Relaxed structures: Ge2P2Te

Sheets with different numbers of (0001) layers were taken from layered Ge2P2Te, stacked as in the bulk. Indices refer to the conventional cell of the ordered crystal (P-3m1). Each sheet stands free in vacuum, and its atoms and in-plane lattice relaxed.

A sheet of Ge2P2Te (P-3m1), 1 layer, relaxed in PBE+D3(BJ) (GPAW):
5
Lattice="3.6106 0 0 -1.8053 3.1268 0 0 0 20.7798" pbc="T T F"
P 1.805 1.042 6.539
Ge 0 0 7.606
Te 0 0 10.39
Ge 0 0 13.174
P 0 2.085 14.241

A sheet of Ge2P2Te (P-3m1), 2 layers, relaxed in PBE+D3(BJ) (GPAW):
10
Lattice="3.6027 0 0 -1.8014 3.12 0 0 0 30.8235" pbc="T T F"
P 1.801 1.04 6.493
Ge 0 0 7.567
Te 0 0 10.324
Ge 0 0 13.163
P 0 2.08 14.257
P 1.801 1.04 16.567
Ge 0 0 17.66
Te 0 0 20.499
Ge 0 0 23.256
P 0 2.08 24.331
